Relaxed point defects in GaInAs2 (Pna21)

Each is one defect in a periodic cell, named by the atoms that it adds and removes. Nearby atoms may have rearranged, and its site needn't be the most stable one. Unless it was free, the lattice is the bulk crystal's, which may come from another functional.

One Ga vacancy (As32Ga15In16), relaxed in r2SCAN+rVV10:
63
Lattice="-7.1408 -8.2741 6.8083 7.1408 -8.2741 6.8083 7.1408 8.2741 6.8083" pbc="T T T"
As 0.676 -2.985 2.625
Ga 3.011 -3.085 3.381
Ga -0.501 -0.947 3.39
In 2.824 1.025 3.365
As 3.078 -3.217 5.849
As -0.494 -0.935 5.864
As 2.896 -7.147 6.046
As -0.7 -5.277 6.034
As 2.877 1.138 6.018
As -4.489 -7.14 6.121
Ga 0.554 -7.238 6.805
Ga -3.066 -5.241 6.786
Ga 4.205 -5.199 6.786
In 0.619 -3.12 6.82
In 4.175 -1.02 6.804
Ga 4.126 3.102 6.801
As 7.634 -7.357 8.977
As 0.511 -7.338 9.265
As -3.079 -5.094 9.253
As 4.11 -5.074 9.252
As 7.65 0.934 9.262
As 4.062 3.187 9.269
As -2.907 -9.378 9.43
As 4.288 -9.402 9.433
As 7.812 -3.032 9.431
As 4.233 -1.114 9.448
As 0.674 -11.289 9.457
As 0.679 -3 9.462
Ga 3.018 -11.356 10.208
Ga -0.581 -9.314 10.213
In 2.974 -7.249 10.19
In 6.587 -5.271 10.182
In -0.635 -5.167 10.214
Ga 3.022 -3.106 10.216
Ga 10.144 -3.104 10.198
Ga 6.569 -1.057 10.199
In 10.095 1.027 10.219
In 6.518 3.123 10.202
Ga -0.555 -1.026 10.293
In 2.941 1.034 10.319
As 3.057 -11.479 12.67
As -0.509 -9.235 12.675
As 3.057 -3.181 12.677
As 10.227 -3.166 12.666
As 6.612 -0.937 12.663
As -0.37 -0.668 12.721
As 2.899 -7.139 12.835
As 6.47 -5.266 12.835
As -0.586 -13.785 12.913
As -0.677 -5.237 12.853
In 0.583 -11.492 13.593
In 4.194 -9.302 13.625
Ga 0.577 -7.231 13.615
Ga 7.703 -7.226 13.633
Ga 4.139 -5.169 13.619
In 7.763 -3.104 13.624
In 0.584 -2.993 13.591
In 11.442 -0.997 13.593
In 4.131 -0.944 13.593
As 7.657 -7.335 16.078
As 4.101 -5.076 16.079
As 4.268 -9.405 16.263
In 6.528 -5.178 17.113
